Relaxed surfaces of Tl2K2Al3Si3O12Cl (P23)

Miller indices refer to the conventional cell with roughly a = 9.3 Å. A slab's termination, or an adsorbate's site, needn't be the most stable one. Unless it was free, the lattice is the bulk crystal's, which may come from another functional.

A (110) slab (12 Al, 4 Cl, 8 K, 48 O, 12 Si and 8 Tl atoms), relaxed in r2SCAN with the first 32 atoms held:
92
Lattice="9.3367 0 0 0 13.2041 0 0 0 28.7641" pbc="T T F"
O 1.343 4.405 12.004
O 7.903 9.044 12.121
O 3.249 10.732 12.14
O 3.333 2.413 12.2
O 7.994 4.224 12.185
O 4.54 0.064 12.419
O 9.173 6.542 12.434
Si 4.668 1.654 12.728
Si 0 4.955 12.735
Al 0 8.254 12.73
Al 4.668 11.555 12.733
O 4.797 1.963 14.318
O 0.163 4.654 14.322
Cl 0 0 14.382
Tl 7.61 2.442 14.382
K 2.909 4.114 14.382
Cl 4.668 6.602 14.382
O 0.163 8.55 14.442
K 2.909 9.09 14.382
Tl 7.61 10.763 14.382
O 4.797 11.241 14.446
Al 4.668 1.649 16.031
Al 0 4.95 16.034
Si 0 8.249 16.029
Si 4.668 11.55 16.036
O 9.173 6.662 16.33
O 4.54 13.14 16.345
O 3.249 2.473 16.624
O 7.903 4.16 16.643
O 7.994 8.98 16.579
O 3.333 10.792 16.564
O 1.343 8.799 16.76
Tl 7.446 3.823 7.391
K 2.757 2.569 7.645
O 0.083 2.23 7.812
O 4.95 4.223 7.947
Cl 3.515 0.024 9.071
Si 9.25 1.785 9.321
Si 4.678 4.821 9.383
O 4.478 6.495 9.45
O 9.08 0.127 9.538
Al 4.636 8.126 9.81
O 7.849 2.417 9.914
Al 9.291 11.697 9.888
O 3.227 4.291 9.982
Tl 1.58 6.388 10.034
O 7.859 10.797 10.047
K 6.262 0.076 10.121
O 3.226 9 10.066
O 1.191 2.237 10.246
O 6.124 8.782 10.246
O 1.355 10.835 10.241
O 5.891 4.538 10.432
Al 2.305 3.282 11.071
Al 6.955 3.33 11.091
Si 2.332 9.878 11.111
Si 6.991 9.889 11.081
Tl 1.94 0.099 11.68
O 6.05 10.915 11.89
O 6.012 2.17 11.996
O 1.461 8.807 11.96
K 6.499 6.527 12.051
O 6.041 11.08 16.749
Tl 1.737 13.056 16.747
O 1.419 4.321 16.821
O 6.077 2.241 16.871
K 6.575 6.716 16.995
Si 2.337 3.303 17.672
Si 6.985 3.317 17.673
Al 2.297 9.914 17.702
Al 6.98 9.906 17.677
O 5.794 8.833 18.32
O 1.238 11.09 18.438
O 6.063 4.373 18.487
K 6.397 13.119 18.508
O 1.441 2.272 18.559
O 7.873 2.427 18.712
O 3.231 4.152 18.73
Tl 1.396 6.722 18.791
O 7.894 10.883 18.781
Al 9.304 1.544 18.9
Al 4.607 5.101 18.924
O 3.18 8.982 18.868
O 4.52 6.741 19.202
O 9.114 13.121 19.24
Si 4.644 8.404 19.375
Si 9.296 11.447 19.422
Cl 8.189 7.123 19.981
O 4.892 8.887 20.864
O 0.186 10.994 20.908
K 2.45 9.912 21.358
Tl 7.252 9.358 21.574

A (110) slab (12 Al, 4 Cl, 8 K, 48 O, 12 Si and 8 Tl atoms), relaxed in r2SCAN with the first 53 atoms held:
92
Lattice="9.3367 0 0 0 13.2041 0 0 0 31.2056" pbc="T T F"
O 1.343 4.405 12.004
O 7.903 9.044 12.121
O 3.249 10.732 12.14
O 3.333 2.413 12.2
O 7.994 4.224 12.185
O 4.54 0.064 12.419
O 9.173 6.542 12.434
Si 4.668 1.654 12.728
Si 0 4.955 12.735
Al 0 8.254 12.73
Al 4.668 11.555 12.733
O 4.797 1.963 14.318
O 0.163 4.654 14.322
Cl 0 0 14.382
Tl 7.61 2.442 14.382
K 2.909 4.114 14.382
Cl 4.668 6.602 14.382
O 0.163 8.55 14.442
K 2.909 9.09 14.382
Tl 7.61 10.763 14.382
O 4.797 11.241 14.446
Al 4.668 1.649 16.031
Al 0 4.95 16.034
Si 0 8.249 16.029
Si 4.668 11.55 16.036
O 9.173 6.662 16.33
O 4.54 13.14 16.345
O 3.249 2.473 16.624
O 7.903 4.16 16.643
O 7.994 8.98 16.579
O 3.333 10.792 16.564
Tl 1.726 0 16.824
O 1.434 4.341 16.824
O 1.343 8.799 16.76
O 6.003 11.022 16.795
O 6.088 2.242 16.855
K 6.428 6.602 16.87
Si 2.339 3.301 17.683
Si 6.997 3.301 17.683
Al 2.332 9.903 17.683
Al 7.005 9.903 17.683
K 6.428 0 18.496
O 1.434 2.261 18.542
O 6.088 4.36 18.512
Tl 1.726 6.602 18.543
O 6.003 8.784 18.572
O 1.343 11.007 18.606
O 7.903 2.442 18.723
O 3.249 4.13 18.743
O 3.333 9.015 18.802
O 7.994 10.826 18.787
O 4.54 6.666 19.021
O 9.173 13.144 19.036
K 2.378 3.535 7.361
O 4.709 4.605 7.81
O 0.33 2.135 7.886
Si 0.014 1.718 9.364
Si 4.653 4.851 9.375
O 9.129 0.051 9.542
O 4.56 6.468 9.756
Al 9.272 11.625 9.85
O 3.292 4.14 9.925
Al 4.54 8.112 9.913
O 7.97 2.266 10.037
O 3.178 9.073 10.032
O 7.832 10.756 10.03
K 6.372 0.128 10.14
O 1.408 10.939 10.245
O 5.937 4.372 10.261
O 6.015 8.838 10.324
O 1.285 2.078 10.359
Al 7.015 3.287 11.045
Al 2.304 3.324 11.058
Si 2.308 9.899 11.111
Si 6.968 9.885 11.104
K 6.536 6.463 11.815
Tl 1.772 0.162 11.92
O 6.107 10.976 11.943
O 6.039 2.161 12.027
O 1.42 8.932 12.027
Al 9.315 1.569 18.886
Al 4.639 5.003 19.069
Si 4.688 8.304 19.361
Si 0.005 11.507 19.382
Cl 8.219 6.415 20.495
O 4.724 8.513 20.949
O 0.144 11.279 20.952
K 2.864 10.609 21.073
Tl 7.083 4.044 21.194
Cl 5.508 12.303 21.214
Tl 7.483 10.246 21.63
Tl 5.962 7.304 22.387

A (211) slab (18 Al, 6 Cl, 12 K, 72 O, 18 Si and 12 Tl atoms), relaxed in r2SCAN with the first 53 atoms held:
138
Lattice="13.2041 0 0 0 16.1717 0 0 0 28.3673" pbc="T T F"
K 2.488 1.679 12.52
K 10.716 1.679 12.52
Tl 2.442 9.784 12.547
Tl 10.763 9.784 12.547
O 2.182 6.887 12.628
O 11.007 15.005 12.614
O 6.538 4.224 12.718
O 10.963 6.887 12.731
O 6.662 12.277 12.698
O 2.261 15.005 12.725
Si 4.948 4.046 13.001
Al 8.251 4.042 13.004
K 6.602 7.07 13.018
Al 4.95 12.13 13.003
Si 8.249 12.126 13.006
Tl 6.602 15.175 12.964
O 4.42 5.436 13.653
O 8.844 5.534 13.688
O 8.799 13.498 13.68
O 4.341 13.603 13.717
Cl 0 2.695 13.956
O 4.639 2.822 14.024
K 0 5.743 13.956
Al 3.301 6.739 13.958
Si 9.903 6.735 13.952
Cl 0 10.781 13.956
Tl 0 13.771 13.956
Si 3.301 14.827 13.961
Al 9.903 14.823 13.955
O 4.13 0.045 14.091
O 9.015 0.143 14.126
O 8.565 2.717 14.098
O 9.044 8.108 14.091
O 4.224 8.212 14.128
O 4.654 10.826 14.124
O 8.55 10.924 14.055
Al 4.953 1.349 14.908
Si 8.256 1.345 14.911
O 6.542 9.096 14.948
Si 4.955 9.437 14.907
Al 8.254 9.432 14.91
O 6.666 1.018 14.985
O 10.762 6.409 15.292
O 2.473 14.487 15.315
O 2.378 6.409 15.403
O 10.792 14.487 15.418
K 4.114 12.461 16.331
K 9.09 12.461 16.331
O 8.784 1.496 16.439
Tl 4.161 4.394 16.358
Tl 9.044 4.394 16.358
O 4.405 9.615 16.426
O 0.06 6.887 16.51
O 10.639 9.077 7.905
O 2.687 0.443 7.998
Tl 8.817 1.726 8.229
Tl 4.472 15.083 8.154
K 9.351 6.959 8.252
O 0.292 1.574 8.704
O 13.116 9.777 8.853
K 0.142 12.585 8.932
O 8.884 4.05 8.966
O 4.502 12.417 8.994
Si 1.85 1.173 9.114
Si 11.504 9.46 9.133
Al 12.087 1.572 9.597
Al 1.411 9.552 9.57
O 2.486 2.609 9.655
Tl 6.581 4.351 9.714
O 2.326 10.961 9.736
O 11.077 10.956 9.803
O 11.057 2.872 9.937
K 6.336 10.824 9.932
Cl 6.94 7.675 10.077
Si 3.391 12.218 10.092
Cl 6.936 1.27 10.199
Si 9.961 4.106 10.18
O 10.702 5.538 10.209
O 2.408 13.52 10.249
O 10.787 13.784 10.249
O 2.382 5.538 10.297
O 1.874 8.102 10.291
O 11.513 0.173 10.392
Al 3.041 4.002 10.375
O 11.432 8.381 10.384
O 1.711 0.261 10.471
Al 10.239 12.208 10.508
Si 1.608 6.71 11.108
Al 11.57 6.773 11.08
Al 1.652 14.825 11.103
Si 11.623 14.892 11.112
O 0.051 6.364 11.247
O 13.145 14.362 11.172
O 4.062 11.77 11.538
O 8.949 11.877 11.546
O 4.144 3.723 11.631
O 9.211 3.754 11.579
O 4.277 1.532 16.496
Tl 12.877 9.572 16.451
O 8.936 9.698 16.499
O 1.771 10.953 16.604
O 13.163 14.932 16.587
K 0.08 1.515 16.841
Al 11.526 6.685 16.838
Si 1.652 6.802 16.806
Si 11.585 14.696 16.82
Al 1.708 14.759 16.873
Al 2.921 9.736 17.325
Al 10.139 1.307 17.429
O 2.152 8.194 17.42
O 2.219 0.136 17.488
O 10.98 16.028 17.547
O 10.776 8.046 17.637
Cl 6.676 13.545 17.555
O 11.248 5.247 17.743
O 11.299 13.379 17.731
Si 3.301 1.305 17.788
O 2.03 13.341 17.843
K 6.423 0.41 17.898
O 2.429 2.739 17.907
O 1.96 5.576 17.851
Si 9.737 9.286 17.868
O 10.859 2.698 17.965
Si 1.705 11.777 18.055
O 10.625 10.658 18.228
Al 1.424 4.042 18.296
Al 11.796 11.86 18.307
Cl 6.637 3.589 18.46
Tl 6.669 10.05 18.621
O 2.875 10.851 18.735
O 0.21 11.606 18.705
O 13.087 3.645 18.767
Si 11.471 4.016 18.808
O 8.71 8.95 19.042
O 4.181 1.103 19.096
K 9.66 6.545 19.959
O 10.818 4.293 20.185
Tl 4.704 2.876 20.448

A (111) slab (12 Al, 4 Cl, 8 K, 48 O, 12 Si and 8 Tl atoms), relaxed in r2SCAN with the first 38 atoms held:
92
Lattice="13.2041 0 0 6.6021 11.4351 0 0 0 26.2432" pbc="T T F"
O 13.264 4.803 11.343
O 10.732 8.982 11.343
O 15.617 9.086 11.343
Al 11.552 4.765 11.678
Si 14.851 4.762 11.683
Si 9.903 7.628 11.683
Al 16.505 7.622 11.678
Al 11.555 10.483 11.678
Si 14.858 10.48 11.683
O 15.401 6.281 11.861
O 10.943 6.392 11.861
O 13.268 10.197 11.861
Tl 4.161 2.402 12.031
Tl 9.044 2.402 12.031
Tl 6.602 6.631 12.031
Cl 6.602 3.812 13.027
O 15.152 3.98 13.073
O 9.075 7.758 13.073
O 15.386 11.132 13.073
O 11.256 3.91 13.171
O 17.394 7.793 13.171
O 10.963 11.167 13.171
K 0 0 13.38
O 2.442 1.336 14.046
O 10.826 1.447 14.046
O 6.538 8.652 14.046
Al 9.903 0.002 14.376
Al 1.652 2.858 14.376
Si 11.557 2.861 14.372
Al 8.251 8.575 14.376
Si 18.152 8.578 14.372
Si 9.903 11.431 14.372
O 13.144 2.554 14.524
O 17.625 10.106 14.524
O 8.844 10.21 14.524
K 10.716 6.187 14.707
K 15.692 6.187 14.707
K 13.204 10.497 14.707
K 6.602 3.812 7.57
O 3.83 0.299 7.91
O 11.03 3.167 7.91
O 4.946 7.969 7.91
O 6.411 1.008 8.535
O 9.125 5.048 8.535
O 4.27 5.379 8.535
Si 4.795 0.949 8.936
Si 9.985 3.679 8.936
Si 5.026 6.808 8.936
O 4.517 2.598 9.147
O 8.696 2.613 9.147
K 13.169 2.78 9.112
O 6.593 6.224 9.147
K 17.416 10.014 9.112
K 9.027 10.076 9.112
Al 7.864 1.17 9.345
Al 3.683 4.039 9.345
Al 8.259 6.226 9.345
Cl 0 0 10.349
O 8.536 0.022 10.393
O 4.712 0.274 10.446
O 10.611 3.944 10.446
O 2.353 4.032 10.393
O 4.483 7.217 10.446
O 8.917 7.381 10.393
Tl 13.204 7.623 10.796
Cl 13.204 7.623 14.035
O 4.204 0.148 15.729
O 8.845 0.251 15.728
O 2.397 3.649 15.728
O 10.974 3.567 15.729
O 8.564 7.535 15.728
O 4.628 7.721 15.729
Tl 6.602 3.812 16.095
Al 5.011 1.161 16.809
Al 9.693 3.759 16.809
Al 5.102 6.515 16.809
O 6.655 0.848 17.013
O 4.009 5.248 17.013
O 9.142 5.339 17.013
Si 8.321 0.849 17.144
Si 3.177 3.804 17.144
Si 8.308 6.782 17.144
O 8.691 2.471 17.209
O 4.396 2.673 17.209
O 6.719 6.291 17.209
Cl 0 0 17.82
Tl 13.255 3.014 18.274
Tl 9.187 9.883 18.274
Tl 17.17 9.972 18.274
O 8.884 0.061 18.387
O 2.213 3.711 18.387
O 8.709 7.663 18.387
